Relaxed surfaces of SrCu2O2 (I41/amd)

Miller indices refer to the conventional cell with roughly a = 5.5 Å, c = 9.8 Å. A slab's termination, or an adsorbate's site, needn't be the most stable one. Unless it was free, the lattice is the bulk crystal's, which may come from another functional.

A (100) slab (16 Cu, 16 O and 8 Sr atoms), relaxed in r2SCAN+rVV10:
40
Lattice="5.4464 0 0 0 9.8507 0 0 0 26.2929" pbc="T T F"
Cu 4.085 3.038 8.658
O 4.085 1.207 9.044
Sr 1.362 1.285 9.124
Cu 2.728 4.959 9.061
Cu 5.442 4.959 9.061
Sr 4.085 8.564 9.103
O 1.362 8.779 9.086
O 1.362 3.768 9.232
O 4.085 6.153 9.218
Cu 1.362 7.451 10.307
Cu 4.085 2.025 10.796
O 1.362 6.13 11.611
O 1.362 1.198 11.759
Sr 1.362 3.674 11.834
Sr 4.085 6.078 11.788
O 4.085 8.561 11.768
Cu 0.005 9.799 11.753
Cu 2.719 9.799 11.753
O 4.085 3.572 11.901
Cu 1.362 7.366 12.962
Cu 4.085 2.441 13.331
O 1.362 8.497 14.391
Sr 1.362 1.153 14.505
O 1.362 3.636 14.525
Cu 2.728 4.874 14.54
Cu 5.442 4.874 14.54
O 4.085 6.124 14.534
Sr 4.085 8.599 14.459
O 4.085 1.205 14.682
Cu 1.362 6.95 15.497
Cu 4.085 2.525 15.986
O 1.362 1.228 17.075
O 4.085 8.693 17.061
Cu 0.005 0.034 17.232
Cu 2.718 0.034 17.232
Sr 1.362 3.639 17.19
O 4.085 3.854 17.207
O 1.362 6.133 17.248
Sr 4.085 6.21 17.169
Cu 1.362 7.964 17.635

A (103) slab (32 Cu, 32 O and 16 Sr atoms), relaxed in r2SCAN+rVV10:
80
Lattice="9.9206 0 0 2.9901 10.4744 0 0 0 26.6482" pbc="T T F"
O 8.448 4.74 8.351
O 9.763 10.248 8.421
Cu 6.338 1.618 8.548
Sr 1.192 1.193 8.833
Sr 2.557 6.334 8.835
O 3.454 8.796 8.809
O 2.142 3.539 8.858
Cu 3.886 3.208 9.153
O 5.671 3.1 9.341
Cu 8.846 3.254 9.267
Sr 6.411 5.423 9.305
Cu 9.523 5.834 9.257
Cu 5.125 8.328 9.285
Cu 10.247 8.668 9.286
Cu 8.159 0.466 9.482
Sr 7.53 10.147 9.549
O 6.828 7.868 9.663
O 10.527 7.068 10.149
O 9.251 1.741 10.217
Cu 2.911 9.093 10.536
Cu 1.571 3.794 10.585
O 2.451 0.676 10.799
O 3.791 5.973 10.823
Sr 6.582 2.427 11.57
O 7.327 4.973 11.557
Sr 8.116 7.503 11.635
O 8.807 10.195 11.575
Cu 3.417 1.857 11.825
Cu 4.106 4.462 11.821
Cu 9.079 4.488 11.841
Cu 4.832 7.088 11.848
Cu 5.588 9.679 11.896
Cu 10.562 9.756 11.893
O 10.792 4.029 12.271
Sr 11.577 6.631 12.315
O 12.29 9.285 12.294
Sr 10.054 1.357 12.399
O 4.406 2.986 12.904
O 5.815 8.193 12.949
Cu 6.873 5.124 13.32
Cu 8.344 10.357 13.328
O 7.82 2.02 13.745
O 9.402 7.287 13.699
Sr 2.173 3.649 14.25
Sr 3.64 8.849 14.333
O 1.434 0.977 14.377
O 2.927 6.195 14.355
Cu 3.148 0.518 14.808
Cu 8.12 0.544 14.827
Cu 8.81 3.149 14.823
Cu 4.654 5.724 14.755
Cu 9.629 5.801 14.752
Cu 10.385 8.392 14.801
Sr 7.1 7.977 15.013
O 4.899 0.033 15.091
Sr 5.645 2.579 15.078
O 6.41 5.285 15.073
O 9.775 4.33 15.849
O 11.425 9.508 15.825
Cu 0.735 1.211 16.063
Cu 2.385 6.387 16.113
O 2.975 3.265 16.431
O 4.69 8.412 16.5
O 8.389 7.613 16.985
Sr 7.687 5.334 17.1
Cu 4.068 4.54 17.166
O 6.556 1.906 17.307
Sr 8.806 10.057 17.344
Cu 3.381 1.752 17.381
Cu 4.969 6.812 17.362
Cu 10.092 7.152 17.363
Cu 5.694 9.646 17.392
Cu 8.341 1.797 17.495
O 10.085 1.467 17.791
Sr 1.114 3.812 17.816
O 11.763 6.684 17.839
Sr 2.739 9.146 17.813
Cu 5.889 3.388 18.1
O 5.454 5.232 18.227
O 3.779 0.266 18.297

A (001) slab (24 Cu, 24 O and 12 Sr atoms), relaxed in r2SCAN+rVV10:
60
Lattice="7.7024 0 0 0 7.7024 0 0 0 30.209" pbc="T T F"
Sr 4.814 0.963 7.688
O 6.474 2.622 7.91
O 3.155 7.006 7.91
Cu 2.043 0.08 9.09
Cu 7.585 1.846 9.09
Cu 5.697 3.733 9.089
Cu 3.931 5.895 9.089
O 4.814 0.963 10.088
Sr 2.73 3.046 10.232
Sr 6.898 6.582 10.232
O 0.963 0.963 10.267
O 4.814 4.814 10.266
O 0.963 4.814 10.434
Cu 3.877 0.024 11.357
Cu 5.751 1.902 11.357
Cu 7.681 3.831 11.609
Cu 1.947 5.797 11.609
O 2.886 2.887 12.615
O 6.742 6.741 12.615
Sr 0.963 0.963 12.688
O 6.645 2.799 12.693
Sr 4.814 4.814 12.689
O 2.983 6.829 12.693
Cu 5.774 0.004 13.842
Cu 3.854 1.922 13.842
Cu 1.912 3.864 13.826
Cu 0.013 5.764 13.826
O 0.963 0.963 15.134
O 4.814 0.963 15.074
Sr 6.731 2.888 15.104
O 0.963 4.814 15.075
O 4.814 4.814 15.135
Sr 2.897 6.74 15.104
Cu 0.013 0.013 16.383
Cu 1.912 1.913 16.383
Cu 3.854 3.855 16.367
Cu 5.774 5.773 16.367
Sr 4.814 0.963 17.52
O 6.645 2.978 17.516
Sr 0.963 4.814 17.521
O 2.983 6.65 17.516
O 2.886 2.89 17.594
O 6.742 6.738 17.594
Cu 7.681 1.946 18.6
Cu 1.947 7.682 18.6
Cu 5.751 3.875 18.852
Cu 3.877 5.753 18.852
O 0.963 0.963 19.775
O 4.814 0.963 19.943
O 0.963 4.814 19.942
Sr 2.73 2.73 19.977
Sr 6.898 6.898 19.977
O 4.814 4.814 20.121
Cu 5.697 2.044 21.12
Cu 7.585 3.931 21.119
Cu 2.043 5.697 21.119
Cu 3.931 7.584 21.12
O 6.474 3.155 22.299
O 3.155 6.473 22.299
Sr 4.814 4.814 22.521

A (100) slab (24 Cu, 24 O and 12 Sr atoms), relaxed in r2SCAN+rVV10 with the first 22 atoms held:
60
Lattice="5.4464 0 0 0 9.8507 0 0 0 31.7393" pbc="T T F"
Cu 4.085 2.463 13.146
Cu 1.362 7.388 13.146
Sr 1.362 1.231 14.508
O 4.085 1.215 14.508
O 1.362 3.678 14.508
Cu 0 4.925 14.508
Cu 2.723 4.925 14.508
O 4.085 6.173 14.508
O 1.362 8.636 14.508
Sr 4.085 8.619 14.508
Cu 4.085 2.463 15.87
Cu 1.362 7.388 15.87
Cu 0 0 17.231
Cu 2.723 0 17.231
O 1.362 1.248 17.231
Sr 1.362 3.694 17.231
O 4.085 3.71 17.231
O 1.362 6.14 17.231
Sr 4.085 6.157 17.231
O 4.085 8.603 17.231
Cu 4.085 2.463 18.593
Cu 1.362 7.388 18.593
Cu 4.085 3.101 8.554
O 4.085 1.266 8.948
Cu 2.733 5.016 9.047
Cu 5.436 5.016 9.047
Sr 1.362 1.338 9.102
Sr 4.085 8.625 9.141
O 1.362 3.83 9.212
O 4.085 6.212 9.223
O 1.362 8.835 9.166
Cu 1.362 7.54 10.427
Cu 4.085 2.091 10.683
O 1.362 6.219 11.733
Cu 2.729 0.04 11.767
Cu 5.441 0.04 11.767
O 1.362 1.278 11.761
Sr 1.362 3.747 11.8
O 4.085 3.651 11.776
Sr 4.085 6.156 11.805
O 4.085 8.641 11.812
Sr 1.362 1.231 19.934
O 1.362 3.715 19.928
Sr 4.085 8.673 19.939
O 4.085 1.293 20.006
Cu 0.005 4.966 19.973
Cu 2.718 4.966 19.973
O 4.085 6.203 19.978
O 1.362 8.576 19.964
Cu 1.362 7.016 21.057
Cu 4.085 2.615 21.312
O 1.362 1.286 22.517
O 4.085 8.755 22.528
Sr 1.362 3.699 22.598
O 4.085 3.91 22.573
Sr 4.085 6.264 22.637
Cu 0.01 0.09 22.693
Cu 2.713 0.09 22.693
O 1.362 6.191 22.791
Cu 1.362 8.027 23.186
